Relaxed point defects in MgGa2O4 (P4122)

Each is one defect in a periodic cell, named by the atoms that it adds and removes. Nearby atoms may have rearranged, and its site needn't be the most stable one. Unless it was free, the lattice is the bulk crystal's, which may come from another functional.

One interstitial H atom (Ga32HMg16O64, charge +1), loosely relaxed in r2SCAN:
113
Lattice="5.8497 5.8497 -8.2638 5.8497 -5.8497 -8.2638 -5.8497 5.8497 -8.2638" pbc="T T T"
Mg 4.42 5.841 -22.726
O 4.343 3.002 -20.739
Mg 5.846 4.413 -20.66
O 4.344 5.779 -20.674
O 7.352 3.01 -20.573
Ga 4.376 7.319 -19.629
O 2.837 4.343 -18.684
O 5.91 1.505 -18.578
Ga 7.272 2.918 -18.604
O 5.913 4.34 -18.601
O 2.841 1.5 -18.518
O 8.689 1.499 -18.51
O 2.857 7.34 -18.501
Ga 4.352 4.334 -17.6
O 1.513 2.838 -16.607
O 7.37 2.826 -16.619
O 1.508 8.689 -16.612
O 1.501 0.053 -16.548
O 4.344 0.056 -16.516
O 7.353 0.065 -16.537
O 10.199 0.059 -16.513
Mg 0.004 1.426 -16.526
Ga 2.915 1.395 -16.541
Mg 5.848 1.43 -16.528
Ga 8.787 1.401 -16.529
O 1.53 5.907 -16.538
Mg 0.009 7.276 -16.525
Ga 2.923 7.27 -16.524
O 4.332 2.836 -16.437
O 4.394 5.829 -16.431
Ga 1.487 4.361 -15.493
H 5.354 4.825 -15.466
Ga 1.478 10.213 -15.494
O 5.791 4.409 -14.656
Mg 4.421 -0.007 -14.466
O -0.062 1.493 -14.476
O 2.98 1.478 -14.542
O 5.774 1.539 -14.474
O 8.858 1.507 -14.545
Ga -1.395 2.909 -14.455
Ga 4.344 2.859 -14.452
Mg -1.413 5.85 -14.455
O -0.07 7.35 -14.476
O 2.962 7.4 -14.54
Ga -1.421 8.773 -14.46
O 3.008 -1.498 -14.381
O 8.858 -1.51 -14.384
O -0.046 4.336 -14.441
O 3.029 4.349 -14.362
O -0.061 10.187 -14.446
Mg 4.283 5.979 -14.324
Ga 1.462 1.461 -13.415
Ga 7.332 1.476 -13.435
Ga 1.446 7.339 -13.409
O 4.34 -2.843 -12.475
O -1.505 2.999 -12.472
O 4.365 3.018 -12.497
Ga 2.924 -1.417 -12.395
Mg 5.851 -1.432 -12.398
Ga 8.771 -1.423 -12.409
O 1.501 -0.073 -12.373
O 4.346 -0.061 -12.415
O 7.355 -0.063 -12.388
Ga -2.919 4.426 -12.386
Mg 0.001 4.411 -12.39
Ga 2.912 4.417 -12.364
O -1.505 5.777 -12.406
O 1.509 5.782 -12.38
O 4.344 5.779 -12.371
O 7.354 -2.846 -12.319
O 1.511 2.995 -12.311
O 7.334 3.022 -12.34
Mg 5.836 4.425 -12.343
Ga 4.378 1.475 -11.364
Ga -1.481 7.324 -11.366
O 2.846 -1.509 -10.406
O -3.011 4.334 -10.415
O 2.841 4.335 -10.401
O 5.916 -4.346 -10.313
Ga 7.269 -2.929 -10.333
O 5.92 -1.507 -10.349
Mg 1.434 -0.001 -10.336
Mg 7.282 -0.003 -10.335
O 0.059 1.492 -10.301
O 2.85 1.508 -10.255
O 5.919 1.502 -10.319
Ga 1.413 2.918 -10.321
Ga 7.27 2.921 -10.326
O 0.061 4.336 -10.34
O 5.913 4.339 -10.332
Mg 1.424 5.844 -10.322
Ga 4.385 -1.483 -9.306
Ga -1.483 4.358 -9.298
Ga 4.37 4.365 -9.288
O 1.525 0.068 -8.286
Ga 2.944 1.433 -8.271
O 1.507 2.836 -8.338
O 4.344 -3.005 -8.18
O 4.347 0.055 -8.248
Mg 0.011 1.429 -8.247
O -1.504 2.82 -8.182
O 4.351 2.837 -8.182
Ga 1.672 -1.494 -7.325
Ga 1.485 4.369 -7.233
O 3.004 1.496 -6.282
O -0.09 1.497 -6.193
Ga -1.424 2.954 -6.201
O -0.06 4.348 -6.188
O 3.043 -1.512 -6.107
Ga 1.48 1.481 -5.169
O 1.488 -0.084 -4.142
Ga -1.482 1.498 -3.076
Mg 1.428 -0.004 -2.067

One interstitial H atom (Ga32HMg16O64, charge -1), loosely relaxed in r2SCAN:
113
Lattice="5.8497 5.8497 -8.2638 5.8497 -5.8497 -8.2638 -5.8497 5.8497 -8.2638" pbc="T T T"
Mg 4.402 5.855 -22.718
O 4.341 3 -20.745
Mg 5.861 4.418 -20.704
O 4.342 5.795 -20.679
O 7.37 2.998 -20.594
Ga 2.943 4.429 -20.612
Ga 4.353 7.332 -19.624
O 5.931 4.334 -18.756
O 5.893 1.497 -18.58
Ga 1.445 2.937 -18.564
Ga 7.259 2.926 -18.596
O 2.902 4.339 -18.62
Mg 1.453 5.842 -18.564
O 2.828 1.491 -18.505
O 8.686 1.485 -18.531
O 2.829 7.371 -18.509
Ga 4.519 4.372 -17.465
O 1.476 2.839 -16.588
O 7.413 2.757 -16.631
O 1.491 8.698 -16.6
O 4.332 0.041 -16.498
O 7.342 0.04 -16.543
O 1.488 0.063 -16.531
O 10.185 0.064 -16.508
Ga 2.906 1.402 -16.502
Mg 5.838 1.427 -16.521
Ga 8.767 1.403 -16.537
H 5.837 4.368 -16.518
O 1.475 5.925 -16.522
O 4.272 6 -16.492
Ga 2.902 7.293 -16.508
O 4.26 2.754 -16.411
Ga 7.155 4.375 -15.577
Ga 1.453 4.373 -15.49
O -0.088 1.514 -14.467
O 2.986 1.485 -14.506
O 5.781 1.496 -14.461
O 8.843 1.49 -14.533
Mg 4.405 5.846 -14.45
O -0.084 7.351 -14.47
O 2.989 7.373 -14.519
Ga -1.437 8.773 -14.452
O -0.075 10.198 -14.461
O 3.001 -1.502 -14.372
O 8.849 -1.503 -14.36
Mg 4.413 -0.001 -14.447
Ga 4.418 2.924 -14.446
O -0.104 4.348 -14.449
O 2.973 4.346 -14.37
O 5.743 4.335 -14.283
Ga 1.457 1.488 -13.42
Ga 7.321 1.478 -13.416
Ga 1.462 7.322 -13.422
O 4.353 -2.836 -12.467
O -1.545 3.011 -12.483
Ga 2.926 -1.419 -12.385
Mg 5.858 -1.431 -12.376
O 1.512 -0.06 -12.39
O 4.352 -0.071 -12.395
O 7.364 -0.066 -12.356
O 4.301 3 -12.448
Mg -0.039 4.418 -12.4
Ga 2.897 4.433 -12.393
O -1.544 5.786 -12.419
O 1.469 5.777 -12.381
O 4.311 5.792 -12.386
O 7.363 -2.839 -12.29
O 1.471 3.017 -12.311
O 7.331 3 -12.297
Mg 5.809 4.42 -12.337
Ga 4.361 1.476 -11.354
Ga -1.499 7.33 -11.358
O 2.852 -1.502 -10.409
O -3.024 4.349 -10.415
O 0.041 4.346 -10.355
O 2.824 4.349 -10.404
O 5.909 -4.337 -10.308
O 5.923 -1.5 -10.326
Mg 1.419 -0.003 -10.328
O 0.046 1.511 -10.317
O 2.833 1.523 -10.259
O 5.908 1.504 -10.307
Ga 1.402 2.929 -10.327
Ga 7.265 2.923 -10.327
O 5.902 4.346 -10.317
Mg 1.411 5.85 -10.329
Ga 4.368 -1.475 -9.285
Ga -1.495 4.372 -9.301
Ga 4.347 4.374 -9.293
Mg 5.836 -4.409 -8.255
O 4.347 0.076 -8.253
O 1.553 0.153 -8.288
Mg -0.014 1.44 -8.258
Ga 2.923 1.446 -8.269
Mg 5.836 1.434 -8.257
O 1.491 2.87 -8.345
O 4.346 -3.01 -8.186
O -1.516 2.87 -8.169
O 4.333 2.851 -8.179
Ga -4.37 4.371 -7.221
Ga 1.472 4.371 -7.213
O 2.994 1.524 -6.267
Ga 4.374 -2.915 -6.209
O 2.918 -1.509 -6.156
Mg 4.368 -0.007 -6.21
O -0.072 1.51 -6.197
Ga -1.425 2.928 -6.188
O -0.065 4.346 -6.16
Ga 1.47 1.482 -5.15
Ga 2.875 -1.418 -4.165
O 1.478 -0.054 -4.095
Ga -1.485 1.488 -3.091
Mg 1.422 0.006 -2.057

One interstitial H atom (Ga80HMg40O160, atomic moments summing to 0.7 μB), relaxed in r2SCAN:
281
Lattice="5.8497 11.6994 -8.2638 5.8497 11.6994 8.2638 11.6994 -5.8497 -8.2638" pbc="T T T"
Mg 16.118 5.849 -14.461
O 17.485 7.357 -14.477
O 16.043 3.007 -12.477
O 16.038 8.853 -12.468
Ga 14.623 4.43 -12.396
O 13.202 5.784 -12.38
O 16.044 5.784 -12.409
Mg 17.544 10.267 -12.374
O 13.203 8.856 -12.314
Ga 16.068 7.326 -11.359
O 14.544 4.344 -10.41
O 14.542 10.193 -10.408
Mg 13.134 0 -10.334
O 11.764 1.502 -10.314
O 14.546 1.51 -10.251
Ga 13.119 2.925 -10.33
O 11.763 4.344 -10.344
Mg 13.13 5.848 -10.329
O 11.763 7.354 -10.315
O 17.613 7.353 -10.315
Ga 13.119 8.773 -10.33
Ga 18.971 8.772 -10.327
O 11.764 10.194 -10.344
O 17.616 10.195 -10.334
Mg 18.983 11.701 -10.326
O 14.54 7.354 -10.248
O 20.393 13.206 -10.248
Ga 10.22 4.373 -9.297
Ga 16.072 4.373 -9.298
Ga 10.221 10.217 -9.298
Ga 16.068 10.219 -9.293
Mg 11.7 -4.422 -8.264
H 11.7 -1.413 -8.264
O 10.164 0.087 -8.256
O 13.235 0.086 -8.271
Mg 11.7 1.438 -8.264
Ga 14.636 1.434 -8.265
O 13.208 2.85 -8.346
O 13.204 5.915 -8.277
Ga 8.775 7.27 -8.264
Mg 11.7 7.283 -8.264
Ga 14.624 7.269 -8.264
Mg 17.549 7.281 -8.264
O 7.357 8.692 -8.345
O 13.205 8.693 -8.345
O 7.358 11.757 -8.278
O 13.206 11.763 -8.278
O 16.044 11.766 -8.251
O 19.056 11.765 -8.276
Mg 11.703 13.131 -8.264
Ga 14.625 13.12 -8.264
Mg 17.55 13.132 -8.264
Ga 20.476 13.12 -8.264
O 19.056 14.542 -8.345
O 10.192 2.85 -8.181
O 10.194 5.916 -8.25
O 16.044 5.915 -8.249
O 10.194 8.693 -8.182
O 16.042 8.691 -8.183
O 10.2 11.76 -8.249
O 16.044 14.543 -8.182
Ga 13.193 -1.483 -7.219
Ga 7.327 4.374 -7.229
Ga 13.179 4.373 -7.229
Ga 7.329 10.217 -7.23
Ga 13.177 10.22 -7.231
Ga 19.031 10.219 -7.234
Ga 19.028 16.067 -7.229
O 8.852 -4.35 -6.272
O 8.853 1.511 -6.275
O 14.711 1.512 -6.275
O 8.856 7.356 -6.278
O 14.704 7.355 -6.279
O 8.86 13.204 -6.275
O 14.705 13.207 -6.279
O 20.557 13.207 -6.279
Ga 10.274 -2.929 -6.19
Mg 10.264 0.001 -6.193
O 11.635 1.503 -6.212
Ga 10.279 2.927 -6.197
O 11.635 4.346 -6.183
Mg 10.267 5.85 -6.198
Mg 16.118 5.851 -6.197
O 5.786 7.355 -6.212
O 11.635 7.355 -6.212
O 17.485 7.355 -6.213
Ga 4.431 8.776 -6.198
Ga 10.279 8.775 -6.198
Ga 16.127 8.773 -6.201
O 5.786 10.195 -6.183
O 11.635 10.194 -6.183
O 17.483 10.196 -6.193
Mg 10.27 11.699 -6.196
Mg 16.115 11.702 -6.201
O 11.637 13.203 -6.211
O 17.485 13.205 -6.212
Ga 10.284 14.623 -6.198
Ga 16.129 14.625 -6.197
O 11.636 16.046 -6.183
O 17.484 16.044 -6.183
Mg 16.117 17.549 -6.197
O 8.856 -1.506 -6.117
O 11.642 -1.51 -6.133
O 8.855 4.345 -6.117
O 14.707 4.345 -6.117
O 8.857 10.193 -6.117
O 14.706 10.194 -6.12
O 14.706 16.043 -6.116
O 20.555 16.042 -6.116
Ga 7.326 1.481 -5.162
Ga 13.18 1.479 -5.165
Ga 7.329 7.33 -5.164
Ga 13.177 7.329 -5.164
Ga 7.33 13.181 -5.164
Ga 13.179 13.18 -5.164
Ga 19.029 13.182 -5.166
Ga 19.025 19.027 -5.161
O 4.345 3.006 -4.213
O 10.192 3.007 -4.213
O 16.044 3.008 -4.21
O 10.192 8.856 -4.213
O 16.041 8.855 -4.218
Mg 17.553 10.267 -4.154
O 10.193 14.706 -4.213
O 16.042 14.705 -4.212
Mg 5.849 -1.434 -4.132
Ga 8.772 -1.42 -4.131
O 7.353 -0.065 -4.118
O 10.191 -0.063 -4.139
O 13.205 -0.063 -4.114
O 13.205 3.006 -4.051
Mg 5.849 4.418 -4.132
Ga 8.773 4.431 -4.132
Mg 11.698 4.417 -4.132
Ga 14.623 4.431 -4.132
O 4.345 5.785 -4.146
O 7.354 5.786 -4.118
O 10.193 5.785 -4.146
O 13.203 5.785 -4.12
O 16.044 5.786 -4.145
O 7.356 8.857 -4.051
O 13.204 8.856 -4.051
Mg 5.85 10.267 -4.132
Ga 8.774 10.281 -4.132
Mg 11.699 10.266 -4.132
Ga 14.623 10.28 -4.137
O 7.354 11.636 -4.119
O 10.194 11.635 -4.145
O 13.203 11.635 -4.118
O 16.042 11.636 -4.15
O 19.057 11.637 -4.124
O 13.203 14.708 -4.053
O 19.054 14.707 -4.05
Ga 8.774 16.13 -4.127
Mg 11.698 16.118 -4.133
Ga 14.623 16.13 -4.132
Mg 17.548 16.116 -4.132
O 10.194 17.486 -4.145
O 13.204 17.486 -4.118
O 16.043 17.485 -4.145
O 7.354 3.008 -4.049
O 7.357 14.706 -4.045
Ga 4.373 1.478 -3.102
Ga 10.219 1.482 -3.096
Ga 4.373 7.33 -3.101
Ga 10.218 7.329 -3.099
Ga 16.069 7.331 -3.099
Ga 10.219 13.179 -3.099
Ga 16.068 13.178 -3.098
Ga 10.22 19.029 -3.098
Ga 16.069 19.028 -3.099
O 14.536 10.193 -2.151
Mg 7.281 -0.001 -2.066
O 5.915 1.504 -2.052
O 11.764 1.504 -2.052
Ga 7.269 2.925 -2.065
Ga 13.119 2.924 -2.066
O 2.843 4.343 -2.146
O 5.913 4.345 -2.08
O 8.693 4.344 -2.146
O 11.763 4.343 -2.081
O 14.542 4.343 -2.147
Mg 7.281 5.849 -2.065
Mg 13.129 5.847 -2.068
O 5.915 7.355 -2.052
O 11.761 7.351 -2.053
O 17.614 7.355 -2.051
Ga 7.27 8.774 -2.066
Ga 13.115 8.77 -2.066
Ga 18.974 8.77 -2.074
O 5.915 10.195 -2.081
O 8.693 10.193 -2.147
O 11.763 10.193 -2.081
O 17.606 10.189 -2.131
Mg 7.282 11.699 -2.066
Mg 13.128 11.701 -2.066
O 11.762 13.205 -2.052
Ga 13.116 14.626 -2.07
O 8.693 16.043 -2.143
O 11.763 16.046 -2.081
O 14.542 16.044 -2.146
Mg 13.131 17.55 -2.066
O 11.764 19.054 -2.052
Ga 13.119 20.473 -2.066
O 2.847 1.499 -1.991
O 8.691 1.507 -1.984
O 8.692 7.355 -1.985
O 14.539 7.353 -1.987
O 8.694 13.204 -1.984
O 14.538 13.21 -1.987
O 14.543 19.055 -1.985
Ga 4.372 4.371 -1.03
Ga 10.22 4.369 -1.033
Ga 16.071 4.367 -1.033
Ga 10.22 10.218 -1.033
Ga 16.056 10.216 -1.044
Ga 10.222 16.07 -1.032
O 1.537 2.82 -0.082
O 7.358 2.844 -0.081
O 7.358 8.694 -0.081
O 13.199 8.691 -0.082
O 7.357 14.54 -0.08
O 13.2 14.547 -0.082
Ga 2.934 1.409 -0.002
O 4.352 5.917 0.014
O 7.357 5.914 -0.014
O 10.194 5.913 0.014
O 13.2 5.91 -0.015
O 16.043 5.907 0.015
Mg 5.855 7.283 0.001
Ga 8.776 7.269 0
Mg 11.697 7.281 0
Ga 14.618 7.259 0.003
O 7.355 11.763 -0.014
O 10.194 11.762 0.014
O 13.198 11.766 -0.014
Ga 8.775 13.117 0
Mg 11.695 13.132 -0.001
Ga 14.613 13.134 0.003
O 10.196 17.614 0.014
O 13.205 17.614 -0.014
Mg 11.7 18.982 0
O 4.351 2.842 0.082
O 4.35 8.697 0.082
O 10.193 8.693 0.081
O 16.013 8.67 0.083
O 10.192 14.543 0.081
O 10.195 20.391 0.081
Ga 7.329 4.37 1.034
Ga 7.33 10.22 1.034
Ga 13.178 10.22 1.031
O 8.857 7.356 1.985
O 8.858 13.204 1.984
Mg 4.421 5.853 2.066
O 5.788 7.357 2.052
O 11.634 7.354 2.052
Ga 4.433 8.778 2.07
Ga 10.28 8.775 2.066
O 5.787 10.197 2.081
O 8.857 10.193 2.147
O 11.636 10.194 2.08
Mg 10.269 11.699 2.065
O 11.635 13.205 2.052
Ga 10.279 14.625 2.066
O 8.857 16.044 2.145
O 11.634 16.045 2.081
Mg 10.268 17.55 2.066
O 3.013 4.344 2.151
Ga 7.33 7.331 3.1
Ga 7.33 13.176 3.096
O 10.193 8.855 4.051
Mg 5.85 10.268 4.133
Ga 8.774 10.28 4.132
O 7.354 11.634 4.146
O 10.196 11.634 4.116
Ga 8.775 16.129 4.131
O 7.356 8.857 4.214
O 7.36 14.703 4.205
O 8.694 10.192 6.117
O 5.914 10.194 6.183
Mg 7.282 11.698 6.198
